Relaxed structures from a DFT study of the reaction Ge2H6(g) + H* → GeH3* + GeH4(g) (exchange with a surface group; the molecule's Ge atom gives one of its own H atoms to the leaving group, and takes the surface's) at a surface Si atom on H-covered Si(001)-2×1, strained by +1.5% in its plane

They can include metastable forms and reference structures, such as a clean host or a free molecule. Learned potentials proposed many of the starting structures, and made any amorphous part.

A slab (H48Si112), relaxed in r2SCAN+rVV10 with the first 64 atoms held:
160
Lattice="15.6054 0 0 0 15.6054 0 0 0 30" pbc="T T F"
H 1.951 0.807 6
H 5.852 0.807 6
H 9.753 0.807 6
H 13.655 0.807 6
H 1.951 3.094 6
H 5.852 3.094 6
H 9.753 3.094 6
H 13.655 3.094 6
H 1.951 4.708 6
H 5.852 4.708 6
H 9.753 4.708 6
H 13.655 4.708 6
H 1.951 6.996 6
H 5.852 6.996 6
H 9.753 6.996 6
H 13.655 6.996 6
H 1.951 8.61 6
H 5.852 8.61 6
H 9.753 8.61 6
H 13.655 8.61 6
H 1.951 10.897 6
H 5.852 10.897 6
H 9.753 10.897 6
H 13.655 10.897 6
H 1.951 12.511 6
H 5.852 12.511 6
H 9.753 12.511 6
H 13.655 12.511 6
H 1.951 14.798 6
H 5.852 14.798 6
H 9.753 14.798 6
H 13.655 14.798 6
Si 1.951 1.951 6.955
Si 5.852 1.951 6.955
Si 9.753 1.951 6.955
Si 13.655 1.951 6.955
Si 1.951 5.852 6.955
Si 5.852 5.852 6.955
Si 9.753 5.852 6.955
Si 13.655 5.852 6.955
Si 1.951 9.753 6.955
Si 5.852 9.753 6.955
Si 9.753 9.753 6.955
Si 13.655 9.753 6.955
Si 1.951 13.655 6.955
Si 5.852 13.655 6.955
Si 9.753 13.655 6.955
Si 13.655 13.655 6.955
Si 0 1.951 8.3
Si 3.901 1.951 8.3
Si 7.803 1.951 8.3
Si 11.704 1.951 8.3
Si 0 5.852 8.3
Si 3.901 5.852 8.3
Si 7.803 5.852 8.3
Si 11.704 5.852 8.3
Si 0 9.753 8.3
Si 3.901 9.753 8.3
Si 7.803 9.753 8.3
Si 11.704 9.753 8.3
Si 0 13.655 8.3
Si 3.901 13.655 8.3
Si 7.803 13.655 8.3
Si 11.704 13.655 8.3
Si 3.934 0 9.642
Si 7.77 0 9.642
Si 11.737 0 9.642
Si 15.572 0 9.642
Si 3.934 3.901 9.642
Si 7.77 3.901 9.642
Si 11.737 3.901 9.642
Si 15.572 3.901 9.642
Si 3.934 7.803 9.642
Si 7.77 7.803 9.642
Si 11.737 7.803 9.642
Si 15.572 7.803 9.642
Si 3.934 11.704 9.642
Si 7.77 11.704 9.642
Si 11.737 11.704 9.642
Si 15.572 11.704 9.642
Si 1.951 0 10.896
Si 9.753 0 10.896
Si 1.951 3.901 10.896
Si 9.753 3.901 10.896
Si 1.951 7.803 10.896
Si 9.753 7.803 10.896
Si 1.95 11.704 10.896
Si 9.753 11.704 10.896
Si 5.852 0 11.074
Si 13.655 0 11.074
Si 5.852 3.901 11.074
Si 13.655 3.901 11.074
Si 5.852 7.803 11.074
Si 13.655 7.803 11.074
Si 5.852 11.704 11.074
Si 13.655 11.704 11.074
Si 1.951 1.951 12.193
Si 9.753 1.951 12.193
Si 1.95 5.852 12.193
Si 9.753 5.852 12.193
Si 1.95 9.753 12.193
Si 9.753 9.753 12.193
Si 1.951 13.655 12.193
Si 9.753 13.655 12.193
Si 5.852 1.951 12.464
Si 13.655 1.951 12.464
Si 5.852 5.852 12.464
Si 13.654 5.852 12.464
Si 5.852 9.753 12.464
Si 13.655 9.753 12.464
Si 5.852 13.655 12.464
Si 13.654 13.655 12.464
Si 0.119 1.951 13.681
Si 3.782 1.951 13.681
Si 7.922 1.951 13.682
Si 11.584 1.951 13.681
Si 0.119 5.852 13.681
Si 3.782 5.852 13.681
Si 7.922 5.852 13.681
Si 11.584 5.852 13.681
Si 0.119 9.753 13.681
Si 3.782 9.753 13.681
Si 7.922 9.753 13.681
Si 11.584 9.753 13.682
Si 0.119 13.655 13.681
Si 3.782 13.655 13.681
Si 7.922 13.655 13.681
Si 11.584 13.655 13.681
Si 0.743 0 14.878
Si 3.158 0 14.879
Si 8.546 0 14.879
Si 10.961 0 14.879
Si 0.743 3.901 14.879
Si 3.158 3.901 14.879
Si 8.546 3.901 14.879
Si 10.961 3.902 14.878
Si 0.743 7.803 14.878
Si 3.158 7.803 14.878
Si 8.546 7.803 14.878
Si 10.961 7.802 14.879
Si 0.743 11.704 14.878
Si 3.158 11.704 14.879
Si 8.546 11.704 14.878
Si 10.96 11.704 14.879
H 0.229 0 16.281
H 3.672 0.001 16.281
H 8.032 -0.001 16.281
H 11.474 0 16.281
H 0.229 3.901 16.281
H 3.672 3.902 16.281
H 8.033 3.901 16.281
H 11.475 3.902 16.281
H 0.23 7.802 16.281
H 3.672 7.803 16.281
H 8.032 7.802 16.281
H 11.474 7.802 16.281
H 0.229 11.703 16.281
H 3.672 11.704 16.281
H 8.032 11.704 16.28
H 11.474 11.704 16.281

A slab (Ge2H54Si112), relaxed in r2SCAN+rVV10 with the first 64 atoms held:
168
Lattice="15.6054 0 0 0 15.6054 0 0 0 30" pbc="T T F"
H 1.951 0.807 6
H 5.852 0.807 6
H 9.753 0.807 6
H 13.655 0.807 6
H 1.951 3.094 6
H 5.852 3.094 6
H 9.753 3.094 6
H 13.655 3.094 6
H 1.951 4.708 6
H 5.852 4.708 6
H 9.753 4.708 6
H 13.655 4.708 6
H 1.951 6.996 6
H 5.852 6.996 6
H 9.753 6.996 6
H 13.655 6.996 6
H 1.951 8.61 6
H 5.852 8.61 6
H 9.753 8.61 6
H 13.655 8.61 6
H 1.951 10.897 6
H 5.852 10.897 6
H 9.753 10.897 6
H 13.655 10.897 6
H 1.951 12.511 6
H 5.852 12.511 6
H 9.753 12.511 6
H 13.655 12.511 6
H 1.951 14.798 6
H 5.852 14.798 6
H 9.753 14.798 6
H 13.655 14.798 6
Si 1.951 1.951 6.955
Si 5.852 1.951 6.955
Si 9.753 1.951 6.955
Si 13.655 1.951 6.955
Si 1.951 5.852 6.955
Si 5.852 5.852 6.955
Si 9.753 5.852 6.955
Si 13.655 5.852 6.955
Si 1.951 9.753 6.955
Si 5.852 9.753 6.955
Si 9.753 9.753 6.955
Si 13.655 9.753 6.955
Si 1.951 13.655 6.955
Si 5.852 13.655 6.955
Si 9.753 13.655 6.955
Si 13.655 13.655 6.955
Si 0 1.951 8.3
Si 3.901 1.951 8.3
Si 7.803 1.951 8.3
Si 11.704 1.951 8.3
Si 0 5.852 8.3
Si 3.901 5.852 8.3
Si 7.803 5.852 8.3
Si 11.704 5.852 8.3
Si 0 9.753 8.3
Si 3.901 9.753 8.3
Si 7.803 9.753 8.3
Si 11.704 9.753 8.3
Si 0 13.655 8.3
Si 3.901 13.655 8.3
Si 7.803 13.655 8.3
Si 11.704 13.655 8.3
Si 3.935 0 9.643
Si 7.769 0 9.643
Si 11.737 0 9.642
Si 15.573 0 9.642
Si 3.936 3.902 9.643
Si 7.768 3.902 9.643
Si 11.736 3.9 9.64
Si 15.574 3.901 9.64
Si 3.935 7.803 9.644
Si 7.769 7.803 9.644
Si 11.736 7.803 9.642
Si 15.574 7.803 9.642
Si 3.936 11.704 9.643
Si 7.768 11.704 9.643
Si 11.736 11.705 9.64
Si 15.574 11.705 9.64
Si 1.951 0 10.896
Si 9.753 0 10.896
Si 1.951 3.901 10.895
Si 9.752 3.901 10.895
Si 1.952 7.803 10.898
Si 9.752 7.803 10.898
Si 1.951 11.705 10.895
Si 9.753 11.705 10.895
Si 5.852 0 11.076
Si 13.655 0 11.072
Si 5.852 3.904 11.079
Si 13.655 3.897 11.067
Si 5.852 7.803 11.079
Si 13.655 7.803 11.07
Si 5.852 11.701 11.079
Si 13.655 11.708 11.067
Si 1.951 1.951 12.193
Si 9.753 1.951 12.193
Si 1.951 5.85 12.193
Si 9.753 5.85 12.193
Si 1.951 9.755 12.193
Si 9.753 9.755 12.193
Si 1.951 13.655 12.193
Si 9.753 13.655 12.193
Si 13.655 1.95 12.461
Si 5.852 1.952 12.467
Si 13.655 5.846 12.452
Si 5.852 5.855 12.474
Si 5.852 9.75 12.474
Si 13.655 9.759 12.452
Si 5.852 13.654 12.467
Si 13.655 13.655 12.461
Si 0.118 1.95 13.68
Si 3.78 1.951 13.684
Si 7.923 1.951 13.684
Si 11.586 1.95 13.68
Si 0.112 5.846 13.671
Si 11.592 5.846 13.671
Si 3.778 5.851 13.69
Si 7.926 5.851 13.691
Si 0.112 9.76 13.671
Si 3.778 9.755 13.691
Si 7.926 9.755 13.69
Si 11.592 9.76 13.671
Si 0.118 13.655 13.68
Si 3.78 13.654 13.683
Si 7.924 13.654 13.683
Si 11.586 13.655 13.68
Si 0.741 0 14.878
Si 3.156 0 14.88
Si 8.548 0 14.879
Si 10.963 0 14.878
Si 0.738 3.901 14.877
Si 3.153 3.9 14.884
Si 8.551 3.9 14.884
Si 10.966 3.901 14.877
Si 0.713 7.803 14.861
Si 3.119 7.802 14.865
Si 8.585 7.803 14.866
Si 10.991 7.803 14.861
Si 0.738 11.704 14.877
Si 3.153 11.706 14.884
Si 8.552 11.706 14.884
Si 10.966 11.704 14.877
H 5.849 6.065 16.206
H 5.856 9.538 16.171
H 0.226 0 16.28
H 3.669 0 16.282
H 8.035 0 16.282
H 11.478 0 16.28
H 0.22 3.903 16.278
H 3.662 3.896 16.288
H 8.042 3.895 16.288
H 11.484 3.904 16.278
H 0.206 7.802 16.266
H 3.573 7.801 16.288
H 8.131 7.804 16.288
H 11.498 7.803 16.266
H 0.22 11.702 16.278
H 3.662 11.711 16.288
H 8.042 11.71 16.288
H 11.485 11.703 16.278
Ge 5.858 6.611 17.635
Ge 5.845 9.021 17.61
H 7.109 6.084 18.332
H 4.594 9.563 18.295
H 7.077 9.577 18.319
H 4.626 6.071 18.354

A slab (Ge2H54Si112), relaxed in r2SCAN+rVV10 with the first 64 atoms held:
168
Lattice="15.6054 0 0 0 15.6054 0 0 0 30" pbc="T T F"
H 1.951 0.807 6
H 5.852 0.807 6
H 9.753 0.807 6
H 13.655 0.807 6
H 1.951 3.094 6
H 5.852 3.094 6
H 9.753 3.094 6
H 13.655 3.094 6
H 1.951 4.708 6
H 5.852 4.708 6
H 9.753 4.708 6
H 13.655 4.708 6
H 1.951 6.996 6
H 5.852 6.996 6
H 9.753 6.996 6
H 13.655 6.996 6
H 1.951 8.61 6
H 5.852 8.61 6
H 9.753 8.61 6
H 13.655 8.61 6
H 1.951 10.897 6
H 5.852 10.897 6
H 9.753 10.897 6
H 13.655 10.897 6
H 1.951 12.511 6
H 5.852 12.511 6
H 9.753 12.511 6
H 13.655 12.511 6
H 1.951 14.798 6
H 5.852 14.798 6
H 9.753 14.798 6
H 13.655 14.798 6
Si 1.951 1.951 6.955
Si 5.852 1.951 6.955
Si 9.753 1.951 6.955
Si 13.655 1.951 6.955
Si 1.951 5.852 6.955
Si 5.852 5.852 6.955
Si 9.753 5.852 6.955
Si 13.655 5.852 6.955
Si 1.951 9.753 6.955
Si 5.852 9.753 6.955
Si 9.753 9.753 6.955
Si 13.655 9.753 6.955
Si 1.951 13.655 6.955
Si 5.852 13.655 6.955
Si 9.753 13.655 6.955
Si 13.655 13.655 6.955
Si 0 1.951 8.3
Si 3.901 1.951 8.3
Si 7.803 1.951 8.3
Si 11.704 1.951 8.3
Si 0 5.852 8.3
Si 3.901 5.852 8.3
Si 7.803 5.852 8.3
Si 11.704 5.852 8.3
Si 0 9.753 8.3
Si 3.901 9.753 8.3
Si 7.803 9.753 8.3
Si 11.704 9.753 8.3
Si 0 13.655 8.3
Si 3.901 13.655 8.3
Si 7.803 13.655 8.3
Si 11.704 13.655 8.3
Si 3.935 0.001 9.643
Si 7.769 0.001 9.643
Si 11.736 0.001 9.643
Si 15.573 0 9.643
Si 3.934 3.901 9.643
Si 7.769 3.901 9.643
Si 11.736 3.9 9.643
Si 15.572 3.901 9.643
Si 3.934 7.803 9.642
Si 7.769 7.803 9.642
Si 11.739 7.804 9.64
Si 15.573 7.803 9.642
Si 3.934 11.704 9.641
Si 7.769 11.704 9.642
Si 11.739 11.703 9.64
Si 15.572 11.704 9.642
Si 1.951 0.001 10.898
Si 9.753 0.003 10.898
Si 1.951 3.9 10.898
Si 9.753 3.899 10.898
Si 1.951 7.802 10.896
Si 9.755 7.805 10.892
Si 1.95 11.704 10.896
Si 9.755 11.702 10.892
Si 5.852 0.003 11.076
Si 13.654 0 11.073
Si 5.851 3.9 11.076
Si 13.654 3.901 11.074
Si 5.851 7.803 11.073
Si 13.655 7.804 11.072
Si 5.851 11.703 11.072
Si 13.655 11.704 11.073
Si 1.952 1.95 12.197
Si 9.749 1.951 12.202
Si 1.951 5.852 12.194
Si 9.757 5.855 12.187
Si 1.951 9.753 12.193
Si 9.754 9.754 12.192
Si 1.951 13.655 12.194
Si 9.757 13.652 12.187
Si 13.653 1.949 12.465
Si 5.851 1.952 12.472
Si 5.85 5.852 12.462
Si 13.655 5.854 12.461
Si 5.851 9.753 12.464
Si 13.655 9.754 12.464
Si 5.849 13.654 12.46
Si 13.655 13.654 12.463
Si 0.117 1.949 13.681
Si 11.584 1.949 13.687
Si 3.782 1.95 13.691
Si 7.918 1.953 13.697
Si 0.118 5.853 13.68
Si 3.781 5.851 13.684
Si 7.924 5.858 13.669
Si 11.587 5.854 13.678
Si 0.119 9.753 13.681
Si 3.782 9.753 13.682
Si 7.922 9.754 13.68
Si 11.585 9.754 13.681
Si 7.923 13.649 13.666
Si 0.119 13.654 13.681
Si 3.781 13.655 13.682
Si 11.585 13.654 13.68
Si 0.741 -0.001 14.879
Si 0.736 3.902 14.876
Si 3.15 3.903 14.882
Si 8.554 3.916 14.87
Si 10.966 3.905 14.878
Si 0.743 7.803 14.878
Si 3.158 7.803 14.879
Si 8.546 7.802 14.875
Si 10.961 7.803 14.877
Si 0.743 11.704 14.878
Si 3.158 11.704 14.879
Si 8.545 11.706 14.874
Si 10.96 11.704 14.877
Si 3.156 15.603 14.883
Si 8.545 15.592 14.869
Si 10.959 15.602 14.882
H 5.966 1.918 16.295
H 0.222 3.903 16.278
H 3.648 3.909 16.289
H 11.476 3.911 16.282
H 8.048 3.966 16.273
H 0.228 7.802 16.28
H 3.671 7.804 16.282
H 8.03 7.797 16.277
H 11.474 7.802 16.28
H 0.229 11.703 16.281
H 3.672 11.704 16.281
H 8.028 11.711 16.276
H 11.473 11.705 16.28
H 8.017 15.543 16.263
H 0.225 15.603 16.281
H 3.664 15.596 16.287
H 11.468 15.597 16.287
H 9.379 2.011 17.624
Ge 6.109 2.283 17.772
H 5.888 3.785 17.915
H 5.014 1.558 18.55
Ge 8.276 1.682 18.626
H 8.339 0.19 18.934
H 8.547 2.456 19.913

A slab (Ge2H54Si112), relaxed in r2SCAN+rVV10 with the first 64 atoms held:
168
Lattice="15.6054 0 0 0 15.6054 0 0 0 30" pbc="T T F"
H 1.951 0.807 6
H 5.852 0.807 6
H 9.753 0.807 6
H 13.655 0.807 6
H 1.951 3.094 6
H 5.852 3.094 6
H 9.753 3.094 6
H 13.655 3.094 6
H 1.951 4.708 6
H 5.852 4.708 6
H 9.753 4.708 6
H 13.655 4.708 6
H 1.951 6.996 6
H 5.852 6.996 6
H 9.753 6.996 6
H 13.655 6.996 6
H 1.951 8.61 6
H 5.852 8.61 6
H 9.753 8.61 6
H 13.655 8.61 6
H 1.951 10.897 6
H 5.852 10.897 6
H 9.753 10.897 6
H 13.655 10.897 6
H 1.951 12.511 6
H 5.852 12.511 6
H 9.753 12.511 6
H 13.655 12.511 6
H 1.951 14.798 6
H 5.852 14.798 6
H 9.753 14.798 6
H 13.655 14.798 6
Si 1.951 1.951 6.955
Si 5.852 1.951 6.955
Si 9.753 1.951 6.955
Si 13.655 1.951 6.955
Si 1.951 5.852 6.955
Si 5.852 5.852 6.955
Si 9.753 5.852 6.955
Si 13.655 5.852 6.955
Si 1.951 9.753 6.955
Si 5.852 9.753 6.955
Si 9.753 9.753 6.955
Si 13.655 9.753 6.955
Si 1.951 13.655 6.955
Si 5.852 13.655 6.955
Si 9.753 13.655 6.955
Si 13.655 13.655 6.955
Si 0 1.951 8.3
Si 3.901 1.951 8.3
Si 7.803 1.951 8.3
Si 11.704 1.951 8.3
Si 0 5.852 8.3
Si 3.901 5.852 8.3
Si 7.803 5.852 8.3
Si 11.704 5.852 8.3
Si 0 9.753 8.3
Si 3.901 9.753 8.3
Si 7.803 9.753 8.3
Si 11.704 9.753 8.3
Si 0 13.655 8.3
Si 3.901 13.655 8.3
Si 7.803 13.655 8.3
Si 11.704 13.655 8.3
Si 3.933 -0.001 9.641
Si 7.769 0 9.641
Si 11.739 -0.001 9.64
Si 15.573 0 9.642
Si 3.934 3.902 9.643
Si 7.769 3.902 9.644
Si 11.736 3.903 9.643
Si 15.572 3.902 9.643
Si 3.934 7.802 9.643
Si 7.769 7.802 9.644
Si 11.736 7.801 9.643
Si 15.572 7.802 9.643
Si 3.934 11.704 9.641
Si 7.769 11.704 9.641
Si 11.739 11.705 9.64
Si 15.573 11.704 9.642
Si 1.951 0 10.896
Si 1.951 3.902 10.898
Si 9.752 3.905 10.899
Si 1.951 7.801 10.898
Si 9.753 7.8 10.899
Si 1.951 11.704 10.897
Si 9.756 11.707 10.891
Si 9.756 15.603 10.891
Si 5.85 -0.001 11.071
Si 13.655 0 11.073
Si 5.852 3.904 11.076
Si 13.654 3.902 11.075
Si 5.852 7.801 11.076
Si 13.654 7.802 11.075
Si 5.85 11.705 11.072
Si 13.656 11.705 11.072
Si 9.758 1.947 12.185
Si 1.951 1.951 12.194
Si 1.952 5.852 12.197
Si 9.748 5.852 12.206
Si 1.951 9.753 12.194
Si 9.758 9.757 12.185
Si 1.951 13.655 12.193
Si 9.754 13.655 12.191
Si 5.849 1.949 12.459
Si 13.655 1.95 12.463
Si 5.851 5.853 12.474
Si 13.652 5.851 12.467
Si 5.849 9.754 12.46
Si 13.656 9.755 12.462
Si 5.851 13.655 12.463
Si 13.655 13.655 12.464
Si 0.119 1.95 13.681
Si 7.923 1.943 13.663
Si 11.585 1.949 13.679
Si 3.782 1.951 13.682
Si 0.117 5.851 13.682
Si 3.781 5.852 13.691
Si 7.917 5.853 13.704
Si 11.583 5.851 13.691
Si 0.119 9.754 13.68
Si 3.782 9.753 13.684
Si 7.924 9.761 13.664
Si 11.586 9.756 13.678
Si 0.119 13.654 13.682
Si 3.782 13.654 13.682
Si 7.922 13.655 13.679
Si 11.585 13.655 13.68
Si 0.743 0 14.879
Si 3.158 0 14.879
Si 8.545 0.001 14.873
Si 10.96 0 14.877
Si 0.741 3.9 14.879
Si 3.156 3.899 14.883
Si 8.544 3.882 14.87
Si 10.958 3.895 14.884
Si 0.739 7.803 14.878
Si 3.152 7.803 14.882
Si 8.551 7.823 14.87
Si 10.963 7.809 14.881
Si 0.743 11.704 14.879
Si 3.158 11.704 14.88
Si 8.546 11.704 14.874
Si 10.96 11.704 14.877
H 0.229 -0.001 16.281
H 3.672 0 16.281
H 8.027 0.007 16.274
H 11.472 0.001 16.279
H 8.013 3.819 16.263
H 0.226 3.899 16.281
H 3.664 3.893 16.287
H 11.468 3.886 16.287
H 6.024 5.824 16.28
H 0.224 7.804 16.28
H 3.655 7.808 16.288
H 11.471 7.818 16.286
H 8.038 7.889 16.269
H 0.229 11.703 16.281
H 3.671 11.705 16.282
H 8.029 11.697 16.275
H 11.473 11.704 16.279
H 9.46 5.888 17.363
Ge 6.203 6.111 17.771
H 5.848 7.573 18.021
H 5.22 5.235 18.543
Ge 8.458 5.679 18.496
H 8.604 4.247 18.999
H 8.82 6.635 19.63

A slab (GeH50Si112), relaxed in r2SCAN+rVV10 with the first 64 atoms held:
163
Lattice="15.6054 0 0 0 15.6054 0 0 0 30" pbc="T T F"
H 1.951 0.807 6
H 5.852 0.807 6
H 9.753 0.807 6
H 13.655 0.807 6
H 1.951 3.094 6
H 5.852 3.094 6
H 9.753 3.094 6
H 13.655 3.094 6
H 1.951 4.708 6
H 5.852 4.708 6
H 9.753 4.708 6
H 13.655 4.708 6
H 1.951 6.996 6
H 5.852 6.996 6
H 9.753 6.996 6
H 13.655 6.996 6
H 1.951 8.61 6
H 5.852 8.61 6
H 9.753 8.61 6
H 13.655 8.61 6
H 1.951 10.897 6
H 5.852 10.897 6
H 9.753 10.897 6
H 13.655 10.897 6
H 1.951 12.511 6
H 5.852 12.511 6
H 9.753 12.511 6
H 13.655 12.511 6
H 1.951 14.798 6
H 5.852 14.798 6
H 9.753 14.798 6
H 13.655 14.798 6
Si 1.951 1.951 6.955
Si 5.852 1.951 6.955
Si 9.753 1.951 6.955
Si 13.655 1.951 6.955
Si 1.951 5.852 6.955
Si 5.852 5.852 6.955
Si 9.753 5.852 6.955
Si 13.655 5.852 6.955
Si 1.951 9.753 6.955
Si 5.852 9.753 6.955
Si 9.753 9.753 6.955
Si 13.655 9.753 6.955
Si 1.951 13.655 6.955
Si 5.852 13.655 6.955
Si 9.753 13.655 6.955
Si 13.655 13.655 6.955
Si 0 1.951 8.3
Si 3.901 1.951 8.3
Si 7.803 1.951 8.3
Si 11.704 1.951 8.3
Si 0 5.852 8.3
Si 3.901 5.852 8.3
Si 7.803 5.852 8.3
Si 11.704 5.852 8.3
Si 0 9.753 8.3
Si 3.901 9.753 8.3
Si 7.803 9.753 8.3
Si 11.704 9.753 8.3
Si 0 13.655 8.3
Si 3.901 13.655 8.3
Si 7.803 13.655 8.3
Si 11.704 13.655 8.3
Si 3.934 0 9.642
Si 7.77 0 9.642
Si 11.737 0 9.642
Si 15.572 0 9.643
Si 3.934 3.901 9.642
Si 7.769 3.901 9.642
Si 11.738 3.901 9.641
Si 15.573 3.901 9.642
Si 3.934 7.803 9.642
Si 7.769 7.803 9.642
Si 11.737 7.803 9.642
Si 15.572 7.803 9.643
Si 3.934 11.704 9.642
Si 7.769 11.704 9.642
Si 11.738 11.704 9.641
Si 15.572 11.704 9.642
Si 1.95 0 10.897
Si 9.753 0 10.897
Si 1.951 3.902 10.897
Si 9.754 3.899 10.894
Si 1.951 7.803 10.897
Si 9.753 7.803 10.897
Si 1.951 11.704 10.897
Si 9.754 11.705 10.895
Si 5.852 0 11.074
Si 13.654 0 11.074
Si 5.852 3.902 11.074
Si 13.655 3.901 11.073
Si 5.851 7.803 11.074
Si 13.654 7.803 11.074
Si 5.852 11.704 11.074
Si 13.654 11.705 11.073
Si 1.951 1.951 12.194
Si 9.753 1.951 12.193
Si 9.754 5.85 12.19
Si 1.951 5.852 12.194
Si 1.951 9.753 12.194
Si 9.754 9.755 12.191
Si 1.95 13.655 12.194
Si 9.753 13.655 12.193
Si 5.851 1.951 12.464
Si 13.654 1.951 12.465
Si 5.851 5.853 12.464
Si 13.654 5.851 12.463
Si 5.85 9.752 12.465
Si 13.654 9.755 12.463
Si 5.851 13.655 12.464
Si 13.654 13.654 12.465
Si 0.119 1.951 13.682
Si 3.782 1.951 13.682
Si 7.921 1.951 13.681
Si 11.583 1.951 13.683
Si 11.584 5.85 13.68
Si 0.118 5.851 13.681
Si 3.782 5.853 13.685
Si 7.924 5.852 13.675
Si 0.118 9.754 13.68
Si 3.781 9.753 13.684
Si 7.923 9.753 13.677
Si 11.584 9.756 13.681
Si 0.119 13.655 13.682
Si 3.781 13.655 13.682
Si 7.921 13.655 13.68
Si 11.583 13.655 13.682
Si 0.743 0 14.879
Si 3.158 0 14.879
Si 8.545 0 14.878
Si 10.96 0 14.879
Si 0.742 3.901 14.879
Si 3.158 3.901 14.88
Si 8.543 3.902 14.878
Si 10.958 3.902 14.88
Si 0.739 7.803 14.877
Si 3.152 7.803 14.881
Si 8.544 7.802 14.879
Si 10.958 7.803 14.872
Si 0.743 11.704 14.879
Si 3.158 11.704 14.88
Si 8.543 11.704 14.878
Si 10.958 11.704 14.88
H 0.229 0 16.281
H 3.671 0 16.282
H 8.031 0 16.28
H 11.473 0 16.282
H 0.228 3.902 16.281
H 3.671 3.901 16.283
H 8.027 3.899 16.28
H 11.472 3.904 16.283
H 0.225 7.803 16.279
H 3.655 7.803 16.286
H 11.465 7.802 16.278
H 0.228 11.703 16.281
H 3.672 11.705 16.282
H 8.027 11.707 16.28
H 11.472 11.703 16.283
H 6.208 7.756 17.119
Ge 7.736 7.784 17.11
H 8.245 6.55 17.85
H 8.201 9.026 17.865
